Relaxed surfaces of Y2W3O12 (Pbcn)

Miller indices refer to the conventional cell with roughly a = 14.5 Å, b = 10.3 Å, c = 10.4 Å. A slab's termination, or an adsorbate's site, needn't be the most stable one. Unless it was free, the lattice is the bulk crystal's, which may come from another functional.

A (211) slab (144 O, 36 W and 24 Y atoms), relaxed in r2SCAN with the first 114 atoms held:
204
Lattice="14.2909 0 0 -0.1497 20.0382 0 0 0 32.3278" pbc="T T F"
O 12.554 17.881 11.81
O 1.838 7.058 12.042
O 0.563 9.647 12.052
O 5.724 11.636 12.091
W 5.544 13.4 12.189
O 6.099 1.405 12.299
W 12.665 16.174 12.28
O 8.323 3.27 12.379
O 12.503 7.664 12.438
O 9.678 12.787 12.405
W 12.381 5.896 12.535
W 2.008 8.746 12.551
O 7.996 6.346 12.742
O 2.76 16.374 12.733
O 4.638 18.574 12.659
O 11.877 10.921 12.794
O 12.252 0.69 13.003
O 1.948 4.107 13.086
O 6.143 8.52 13.161
W 7.29 2.201 13.349
O 1.747 13.495 13.273
O 8.918 15.662 13.433
W 10.686 11.957 13.608
W 3.605 17.586 13.711
O 5.373 13.88 13.886
W 7.15 7.303 13.97
O 12.544 16.047 14.046
O 8.298 0.984 14.158
O 12.492 5.397 14.233
O 2.189 8.814 14.316
O 2.414 18.621 14.525
O 6.445 3.158 14.577
O 11.531 13.168 14.586
O 9.653 10.968 14.66
W 12.432 0.758 14.768
W 2.059 3.608 14.785
O 1.938 1.84 14.881
O 6.118 6.234 14.94
O 4.613 16.756 14.914
O 8.341 8.099 15.02
W 1.626 13.368 15.039
W 8.747 16.142 15.13
O 8.567 17.906 15.228
O 12.603 2.446 15.277
O 13.728 19.895 15.267
O 11.001 0.051 15.543
O 3.607 4.144 15.465
O 1.737 11.661 15.509
O 0.078 14.039 15.587
O 0.732 4.331 15.714
O 2.953 14.285 15.778
O 7.316 15.355 15.823
Y 5.142 14.817 15.936
Y 12.298 14.824 15.928
O 10.193 15.628 16.022
Y 1.542 19.975 16.072
Y 8.677 19.967 16.079
Y 12.834 4.48 16.248
Y 5.678 4.472 16.256
O 11.318 8.819 16.306
Y 2.079 9.63 16.392
Y 9.213 9.622 16.399
O 14.195 9.092 16.504
O 4.268 10.162 16.55
O 6.638 0.077 16.614
O 7.142 10.407 16.741
O 10.66 4.358 16.784
O 5.484 12.786 16.819
O 3.763 0.265 16.863
O 9.058 1.963 17.051
O 7.783 4.552 17.061
O 12.944 6.541 17.1
W 12.764 8.305 17.198
W 5.595 11.079 17.289
O 13.17 16.348 17.308
O 5.432 2.568 17.446
O 2.608 7.691 17.414
O 1.103 18.213 17.388
W 5.31 0.801 17.543
W 9.228 3.651 17.56
O 9.98 11.278 17.742
O 11.858 13.478 17.668
O 0.925 1.251 17.75
O 4.806 5.825 17.803
O 5.032 15.632 18.012
O 9.019 19.049 18.095
O 13.363 3.424 18.17
O 8.967 8.4 18.282
O 1.847 10.566 18.442
W 0.07 17.144 18.358
W 3.615 6.861 18.617
W 10.826 12.49 18.719
O 12.594 8.785 18.895
W 0.08 2.207 18.979
O 5.473 10.952 19.054
O 5.422 0.302 19.242
O 1.077 15.927 19.167
O 9.409 3.719 19.325
O 9.635 13.526 19.534
O 4.46 8.073 19.594
O 13.516 18.1 19.586
O 2.582 5.873 19.669
W 5.212 15.7 19.777
W 9.13 18.55 19.793
O 13.338 1.139 19.949
O 11.833 11.66 19.922
O 9.008 16.783 19.89
O 1.271 3.003 20.028
W 8.846 8.272 20.048
W 1.677 11.046 20.139
O 1.496 12.81 20.237
O 6.658 14.799 20.276
O 5.382 17.389 20.286
O 8.957 6.566 20.518
O 9.87 1.715 7.394
O 13.962 12.666 7.526
O 5.255 5.829 8.003
O 9.053 9.2 8.11
O 1.613 1.039 8.219
O 8.787 18.308 8.238
W 9.771 1.85 9.093
W 13.809 12.564 9.231
O 9.275 3.53 9.54
O 8.593 0.642 9.719
W 5.156 5.982 9.698
O 13.545 10.82 9.744
O 12.409 13.465 9.725
O 11.399 1.473 9.806
W 9.112 8.748 9.754
W 1.649 1.12 9.92
O 8.936 6.968 9.873
W 8.59 18.455 9.92
O 1.027 13.305 10.032
O 5.283 7.734 10.133
O 3.549 5.332 10.248
O 1.556 2.861 10.389
O 10.715 9.229 10.44
O 6.803 18.782 10.391
O 0.188 0.255 10.534
O 3.24 0.38 10.463
O 6.508 5.078 10.455
O 8.633 16.698 10.47
O 7.734 9.556 10.624
O 10.165 18.967 10.693
Y 8.699 5.059 10.944
Y 5.166 19.896 11.023
Y 12.124 19.916 10.957
Y 1.626 4.925 11.131
Y 5.669 9.508 11.31
Y 12.69 9.632 11.271
O 4.1 13.942 11.296
Y 1.922 14.574 11.422
Y 9.134 14.869 11.417
O 6.997 14.142 11.49
O 13.727 5.22 11.566
O 11.288 15.303 11.594
O -0.053 15.537 11.739
O 3.447 9.474 11.796
O 10.836 5.373 11.856
O 3.773 14.973 20.532
O 10.675 19.073 20.472
O 7.273 8.91 20.589
O 10.223 9.143 20.734
O 0.224 10.305 20.837
O 7.784 19.226 20.762
Y 12.378 9.578 20.91
Y 5.298 9.873 20.906
O 3.121 10.505 21.032
Y 1.552 14.939 21.018
Y 8.821 14.814 21.057
Y 5.594 19.521 21.196
Y 2.054 4.551 21.305
Y 9.387 4.53 21.371
Y 12.812 19.387 21.384
O 11.346 5.479 21.635
O 13.777 14.891 21.704
O 7.182 4.154 21.794
O 5.814 1.547 21.939
O 4.13 4.028 21.865
O 0.417 5.665 21.937
O 12.878 7.749 21.858
O 10.796 15.217 21.888
O 0.713 19.369 21.873
O 3.672 19.115 22.08
O 1.937 16.713 22.195
O 6.193 11.142 22.296
W 5.721 3.289 22.408
W 12.921 5.992 22.407
O 10.262 2.935 22.522
O 12.575 17.479 22.455
O 13.068 3.767 22.609
O 9.102 10.982 22.603
O 7.966 13.626 22.584
W 12.399 15.699 22.574
W 2.065 18.464 22.629
O 12.386 0.879 22.788
W 7.702 11.882 23.096
W 11.89 2.558 23.235
O 5.757 3.369 24.109
O 12.724 6.139 24.089
O 12.459 15.247 24.218
O 1.966 18.618 24.325
O 7.549 11.78 24.802
O 11.791 2.694 24.934

A (010) slab (96 O, 24 W and 16 Y atoms), relaxed in r2SCAN:
136
Lattice="10.158 0 0 0 14.0472 0 0 0 36.9532" pbc="T T F"
O 1.598 5.983 7.65
O 3.481 8.064 7.65
O 4.118 1.981 7.881
O 0.96 12.066 7.881
W 2.539 7.024 8.644
W 4.06 1.916 9.581
W 1.019 12.131 9.581
O 3.679 6.007 9.694
O 1.4 8.04 9.694
O 4.674 0.303 10.127
O 2.352 2.121 10.14
O 2.727 11.926 10.14
O 0.405 13.745 10.127
O 5.092 3.229 10.265
O 10.145 10.819 10.265
Y 5.15 5.294 10.97
Y 10.086 8.754 10.97
Y 0.467 1.631 11.088
Y 4.612 12.417 11.088
O 9.857 3.697 11.444
O 5.38 10.351 11.444
O 9.605 6.59 11.547
O 5.632 7.458 11.547
O 7.274 4.962 11.831
O 7.963 9.085 11.831
O 8.711 0.961 12.137
O 6.526 13.086 12.137
W 9.003 5.067 12.205
W 6.234 8.981 12.205
O 4.065 4.941 12.834
O 1.014 9.106 12.834
O 1.543 1.061 12.912
O 3.536 12.986 12.912
W 7.618 0 13.146
W 2.539 0 13.931
O 9.283 5.057 13.97
O 5.954 8.99 13.97
O 6.671 1.095 14.183
O 8.566 12.952 14.183
W 3.89 4.989 14.599
W 1.189 9.059 14.599
O 3.585 0.998 14.944
O 1.494 13.049 14.944
O 2.189 4.711 15.003
O 2.89 9.336 15.003
O 4.4 6.574 15.199
O 0.679 7.473 15.199
O 4.921 3.74 15.321
O 0.158 10.307 15.321
Y 0.243 5.38 15.915
Y 4.836 8.668 15.915
Y 5.453 1.68 15.982
Y 9.783 12.367 15.982
O 9.997 3.291 16.569
O 5.24 10.756 16.569
O 9.5 0.444 16.682
O 5.737 13.603 16.682
O 7.316 2.292 17.06
O 7.921 11.755 17.06
O 8.68 6.044 17.191
O 6.556 8.003 17.191
W 9.045 2.018 17.355
W 6.192 12.029 17.355
O 1.56 5.961 17.696
O 3.519 8.086 17.696
O 4.275 2.027 17.855
O 0.804 12.02 17.855
W 7.618 7.024 18.229
W 2.539 7.024 18.724
O 9.354 2.027 19.098
O 5.883 12.02 19.098
O 6.639 5.961 19.258
O 8.598 8.086 19.258
W 3.966 2.018 19.598
W 1.113 12.029 19.598
O 3.601 6.044 19.762
O 1.478 8.003 19.762
O 2.237 2.292 19.893
O 2.842 11.755 19.893
O 4.421 0.444 20.271
O 0.658 13.603 20.271
O 4.918 3.291 20.384
O 0.161 10.756 20.384
Y 0.374 1.68 20.971
Y 5.322 5.38 21.038
Y 9.915 8.668 21.038
Y 4.705 12.367 20.971
O 10 3.74 21.632
O 5.237 10.307 21.632
O 9.479 6.574 21.754
O 5.758 7.473 21.754
O 8.664 0.998 22.009
O 7.268 4.711 21.951
O 7.969 9.336 21.951
O 6.573 13.049 22.009
W 8.969 4.989 22.354
W 6.268 9.059 22.354
O 1.592 1.095 22.77
O 3.487 12.952 22.77
W 7.618 0 23.023
O 4.204 5.057 22.983
O 0.875 8.99 22.983
W 2.539 0 23.807
O 6.622 1.061 24.041
O 8.615 12.986 24.041
O 9.144 4.941 24.119
O 6.093 9.106 24.119
W 3.924 5.067 24.748
W 1.155 8.981 24.748
O 3.632 0.961 24.817
O 1.447 13.086 24.817
O 2.195 4.962 25.122
O 2.884 9.085 25.122
O 4.526 6.59 25.406
O 0.553 7.458 25.406
O 4.778 3.697 25.509
O 0.301 10.351 25.509
Y 5.546 1.631 25.865
Y 9.691 12.417 25.865
Y 0.072 5.294 25.983
Y 5.007 8.754 25.983
O 0.013 3.229 26.688
O 5.066 10.819 26.688
O 9.753 0.303 26.826
O 7.431 2.121 26.813
O 7.806 11.926 26.813
O 5.484 13.745 26.826
O 8.758 6.007 27.259
O 6.479 8.04 27.259
W 9.139 1.916 27.372
W 6.098 12.131 27.372
W 7.618 7.024 28.309
O 9.197 1.981 29.072
O 6.039 12.066 29.072
O 6.677 5.983 29.303
O 8.56 8.064 29.303

A (012) slab (144 O, 36 W and 24 Y atoms), relaxed in r2SCAN with the first 133 atoms held:
204
Lattice="14.0472 0 0 0 22.5247 0 0 0 32.4747" pbc="T T F"
O 8.194 15.725 11.941
O 6.162 3.871 11.999
O 8.976 21.435 12.034
W 9.033 9.665 12.092
O 13.186 9.409 12.183
O 3.707 12.876 12.16
W 2.009 3.949 12.259
Y 12.392 2.288 12.374
O 0.463 3.091 12.358
Y 8.679 13.564 12.381
O 10.34 1.423 12.537
O 11.762 17.885 12.488
O 8.194 5.845 12.64
O 8.976 11.355 12.632
O 1.952 15.466 12.702
O 1.17 20.976 12.694
O 3.316 2.873 12.796
O 4.738 8.935 12.845
O 7.487 1.205 12.976
Y 5.368 2.008 12.96
Y 1.655 13.257 12.953
W 9.033 0.347 13.074
O 10.731 13.945 13.174
W 2.009 17.156 13.242
O 6.162 17.412 13.151
O 13.186 0.425 13.334
O 1.952 5.386 13.3
O 1.17 11.096 13.393
O 9.309 8.609 13.492
O 13.584 13.721 13.609
W 0 9.794 13.685
W 0 21.512 13.915
O 0.463 17.586 13.991
O 4.738 0.173 14.109
O 12.877 20.211 14.208
O 12.095 3.396 14.301
O 0.861 8.357 14.266
O 7.885 13.895 14.45
W 12.038 14.151 14.359
O 3.316 17.362 14.427
W 5.014 8.435 14.526
Y 8.679 6.773 14.64
O 6.561 7.577 14.624
Y 12.392 18.049 14.647
O 10.731 5.909 14.804
O 9.309 22.371 14.755
O 12.877 10.331 14.906
O 12.095 15.841 14.898
O 5.854 2.937 14.961
O 5.071 19.952 14.969
O 3.707 7.359 15.063
O 2.286 13.421 15.112
O 13.584 5.691 15.243
Y 1.655 6.494 15.227
Y 5.368 17.743 15.22
W 12.038 4.832 15.341
O 10.34 18.431 15.44
O 0.861 21.898 15.417
W 5.014 21.642 15.508
O 7.885 4.911 15.601
O 5.071 9.872 15.566
O 5.854 15.582 15.659
O 11.762 13.095 15.758
O 7.487 18.207 15.876
W 7.024 14.28 15.952
W 7.024 3.474 16.182
O 6.561 22.072 16.258
O 2.286 4.659 16.375
O 8.194 2.172 16.474
O 6.162 12.843 16.533
O 8.976 7.882 16.567
W 9.033 18.637 16.625
O 13.186 18.381 16.716
O 3.707 21.848 16.693
W 2.009 12.921 16.793
Y 8.679 0.011 16.914
Y 12.392 11.259 16.907
O 0.463 12.063 16.891
O 11.762 4.333 17.022
O 10.34 10.395 17.071
O 1.952 1.913 17.235
O 1.17 7.423 17.227
O 8.194 14.817 17.173
O 8.976 20.327 17.165
O 3.316 11.845 17.33
O 4.738 17.907 17.379
O 7.487 10.177 17.509
Y 5.368 10.98 17.493
Y 1.655 22.229 17.486
W 9.033 9.318 17.608
O 10.731 0.392 17.707
O 6.162 3.859 17.684
W 2.009 3.603 17.775
O 1.952 14.358 17.833
O 13.186 9.397 17.868
O 1.17 20.068 17.926
O 9.309 17.581 18.025
O 13.584 0.168 18.143
W 0 18.766 18.218
W 0 7.96 18.449
O 0.463 4.033 18.524
O 4.738 9.145 18.642
O 12.877 6.658 18.741
O 12.095 12.368 18.834
O 0.861 17.329 18.799
W 12.038 0.598 18.892
O 7.885 0.342 18.983
O 3.316 3.809 18.96
W 5.014 17.407 19.059
Y 12.392 4.497 19.18
Y 8.679 15.745 19.174
O 6.561 16.549 19.157
O 9.309 8.819 19.288
O 10.731 14.881 19.337
O 12.095 2.288 19.431
O 12.877 19.303 19.439
O 5.071 6.399 19.502
O 5.854 11.909 19.494
O 3.707 16.331 19.596
O 2.286 22.393 19.645
Y 5.368 4.19 19.753
O 13.584 14.663 19.776
Y 1.655 15.466 19.76
W 12.038 13.804 19.874
O 10.34 4.878 19.974
W 5.014 8.089 20.041
O 0.861 8.345 19.95
O 7.885 13.883 20.134
O 5.071 18.844 20.099
O 5.854 2.029 20.192
O 11.762 22.067 20.292
O 7.487 4.654 20.409
W 7.024 0.727 20.485
O 12.552 0.206 7.84
O 4.914 22.489 8.528
W 12.399 22.42 9.511
O 4.727 13.5 9.574
O 10.803 21.626 9.787
O 7.974 4.804 10.008
O 10.716 18.878 9.963
O 6.726 20.886 9.988
W 5.105 21.734 10.045
O 12.108 16.371 10.112
O 13.853 21.47 10.053
Y 8.964 20.287 10.207
O 3.571 20.735 10.312
O 12.411 1.481 10.403
O 4.949 10.816 10.43
O 6.088 16.842 10.354
O 13.721 18.719 10.471
O 2.301 4.465 10.646
W 12.081 17.979 10.723
Y 1.445 20.086 10.7
Y 5.512 8.747 10.836
O 5.913 6.638 10.888
O 10.283 9.49 10.944
W 5.029 12.552 10.956
O 5.172 0.523 11.269
O 7.46 9.243 11.276
O 8.162 18.589 11.285
W 7.053 5.283 11.367
O 6.672 12.953 11.595
W 7.143 17.159 11.667
O 2.239 18.255 11.878
O 6.539 8.512 20.827
W 6.987 12.464 20.758
O 2.497 13.804 21.004
O 8.947 17.037 21.002
O 6.155 21.796 21.145
W 9.025 5.157 21.175
O 3.657 8.233 21.229
O 8.108 11.104 21.24
Y 8.781 9.039 21.341
Y 12.37 20.164 21.339
W 1.992 21.857 21.336
O 0.375 21.064 21.492
O 8.167 1.263 21.643
O 11.766 13.309 21.583
O 8.94 6.892 21.681
O 0.996 16.35 21.731
Y 1.683 9.079 21.772
O 10.275 19.549 21.781
Y 5.388 20.024 21.832
O 3.322 20.753 21.925
O 2.382 11.018 21.954
O 6.064 12.923 22.13
W 8.975 18.36 22.204
O 1.992 0.742 22.315
O 10.775 9.445 22.338
O 7.318 19.12 22.346
W 2.262 12.782 22.43
O 13.059 18.385 22.472
O 9.329 4.234 22.582
O 13.778 9.257 22.731
W 14.007 16.974 23.048
O 0.592 13.045 23.08
W 12.153 9.698 23.463
Y 12.639 13.498 23.506
O 12.929 15.609 23.638
O 3.373 13.158 23.664
O 9.374 17.667 23.72
O 12.167 11.414 24.033
O 0.973 17.474 24.335
O 11.912 8.703 24.827

A (112) slab (144 O, 36 W and 24 Y atoms), relaxed in r2SCAN with the first 100 atoms held:
204
Lattice="17.2734 0 0 5.5739 19.248 0 0 0 30.4045" pbc="T T F"
O 10.38 0.635 12.05
W 5.055 3.884 12.037
O 16.184 13.922 11.964
O 21.417 14.539 12.119
Y 2.666 6.994 12.203
O 15.692 8.915 12.162
O 6.213 0.117 12.3
O 13.533 14.997 12.403
O 3.989 5.213 12.533
O 13.069 7.262 12.503
O 11.537 12.576 12.637
O 8.456 9.767 12.692
O 14.097 3.276 12.838
Y 5.453 16.275 12.754
O 15.856 16.663 12.862
W 15.211 15.012 12.972
W 1.786 0.458 13.119
O 6.716 18.055 13.229
O 20.173 12.194 13.252
Y 17.118 18.443 13.336
O 8.541 5.703 13.399
O 5.461 2.894 13.454
O 3.929 8.208 13.588
O 13.008 10.257 13.558
O 3.464 0.473 13.687
O 10.785 15.353 13.79
O 18.579 6.555 13.928
Y 14.331 8.476 13.888
O 12.854 0.931 13.972
O 6.617 14.835 14.041
O 0.814 1.548 14.126
W 11.943 11.586 14.053
Y 5.6 0.831 14.353
W 13.691 2.445 14.353
O 15.733 6.799 14.455
O 21.324 16.51 14.509
O 18.479 17.091 14.494
O 15.254 14.453 14.656
O 10.462 10.928 14.78
O 7.547 12.187 14.757
O 6.251 9.357 14.878
Y 8.387 10.113 14.904
O 11.243 17.942 15.023
O 7.675 1.08 15.139
W 8.647 6.218 15.093
W 17.284 6.218 15.093
W 4.573 8.841 15.117
O 15.795 18.936 15.079
O 8.999 7.956 15.174
O 15.641 9.815 15.163
O 12.78 12.599 15.242
O 19.422 14.458 15.231
O 15.172 2.085 15.265
O 12.626 3.478 15.325
W 6.574 13.573 15.288
W 11.137 16.195 15.312
W 19.774 16.195 15.312
O 17.178 4.472 15.381
Y 20.034 12.301 15.5
O 4.897 13.057 15.526
O 3.601 10.227 15.648
O 17.959 11.486 15.625
O 13.167 7.96 15.749
O 9.942 5.323 15.91
O 7.097 5.904 15.896
O 12.688 15.615 15.949
W 9.156 0.721 16.051
Y 17.247 2.334 16.051
O 4.76 1.618 16.278
O 9.993 2.235 16.433
O 4.53 7.578 16.364
W 16.478 10.827 16.351
Y 14.09 13.938 16.517
O 9.842 15.859 16.477
O 17.636 7.061 16.614
O 2.11 2.693 16.717
O 15.413 12.157 16.847
O 7.219 14.206 16.817
O 0.113 0.271 16.951
O 19.88 16.711 17.006
Y 11.303 3.971 17.068
O 4.432 4.359 17.176
O 8.248 10.22 17.153
W 3.787 2.708 17.286
W 13.21 7.402 17.433
O 12.565 5.75 17.543
O 14.324 19.137 17.566
Y 5.694 6.138 17.65
O 19.965 12.647 17.713
O 16.884 9.838 17.768
O 15.352 15.151 17.902
O 7.159 17.201 17.872
O 14.888 7.417 18.001
O 16.635 3.049 18.104
O 12.729 13.498 18.242
Y 8.481 15.42 18.202
O 7.004 7.875 18.286
O 12.467 2.531 18.355
O 12.237 8.492 18.44
W 6.093 18.53 18.368
O 17.594 5.494 8.323
O 19.162 9.165 8.604
O 4.408 10.455 8.728
O 8.347 16.061 8.733
O 1.714 3.112 9.088
O 7.112 13.486 9.144
O 10.057 1.115 9.239
O 19.943 17.835 9.191
Y 6.133 11.579 9.377
W 17.944 4.505 9.669
O 12.695 7.742 9.692
W 3.051 9.746 9.707
O 12.838 18.777 9.732
Y 2.976 1.528 9.768
O 7.594 10.193 9.919
W 7.957 14.898 9.928
O 10.012 19.187 9.936
O 16.78 10.643 10.055
O 16.395 3.847 10.305
O 12.207 2.413 10.546
O 13.53 5.171 10.471
O 14.882 1.005 10.649
O 10.264 9.329 10.579
W 10.507 1.844 10.718
Y 14.292 3.137 10.687
O 3.689 8.374 10.668
O 19.552 11.125 10.673
O 9.483 14.345 10.731
O 4.241 2.873 10.802
O 19.332 13.668 10.784
W 11.498 18.507 10.751
W 20.102 18.484 10.771
O 18.824 5.488 10.898
W 12.51 6.578 10.929
O 8.149 7.43 10.864
Y 17.539 12.564 10.874
O 9.416 3.272 11.016
O 10.78 6.04 11.042
W 8.623 9.156 11.02
O 4.861 12.135 11.003
O 11.347 16.729 11.044
O 6.88 15.664 11.123
O 6.532 4.559 11.348
Y 8.756 5.321 11.289
O 1.738 0.998 11.411
O 18.449 8.542 11.551
W 17.117 9.713 11.551
O 21.468 17.647 11.604
W 20.712 12.976 11.74
O 18.575 18.206 11.672
Y 11.335 14.694 11.83
O 17.421 11.149 12.563
O 11 11.265 17.841
Y 17.086 7.72 18.574
O 9.846 4.208 18.732
W 7.709 9.438 18.664
O 6.953 4.767 18.8
W 11.304 12.701 18.853
O 9.972 13.871 18.854
O 3.836 2.168 18.993
Y 19.665 17.093 19.115
O 21.889 17.855 19.057
O 4.267 6.75 19.281
O 17.074 5.685 19.36
O 6.287 10.278 19.401
W 19.799 13.257 19.384
O 17.642 16.373 19.363
O 19.005 19.142 19.389
Y 10.882 9.849 19.53
O 20.272 14.983 19.541
W 15.911 15.836 19.475
O 9.597 16.926 19.507
O 1.333 0.293 19.603
W 8.319 3.929 19.634
O 9.089 8.746 19.62
Y 8.556 0.029 19.718
W 12.34 1.322 19.687
W 16.923 3.907 19.653
O 18.938 8.069 19.674
O 8.869 11.289 19.732
O 7.459 14.04 19.736
O 7.966 2.161 19.756
O 18.157 13.085 19.825
O 10.64 0.753 19.858
O 14.891 17.243 19.933
O 12.026 18.566 20.1
O 11.641 11.771 20.349
O 1.136 3.227 20.469
W 3.19 7.516 20.477
O 3.553 12.221 20.486
Y 2.597 1.638 20.637
O 15.583 3.637 20.673
W 8.096 12.668 20.698
O 15.726 14.672 20.712
W 10.477 17.909 20.735
Y 5.014 10.835 21.027
O 12.79 2.05 21.166
O 8.478 4.579 21.213
O 3.86 0.054 21.317
O 4.036 8.927 21.26
O 2.8 6.352 21.672
O 6.74 11.958 21.676
O 9.259 13.249 21.801
O 10.827 16.92 22.082
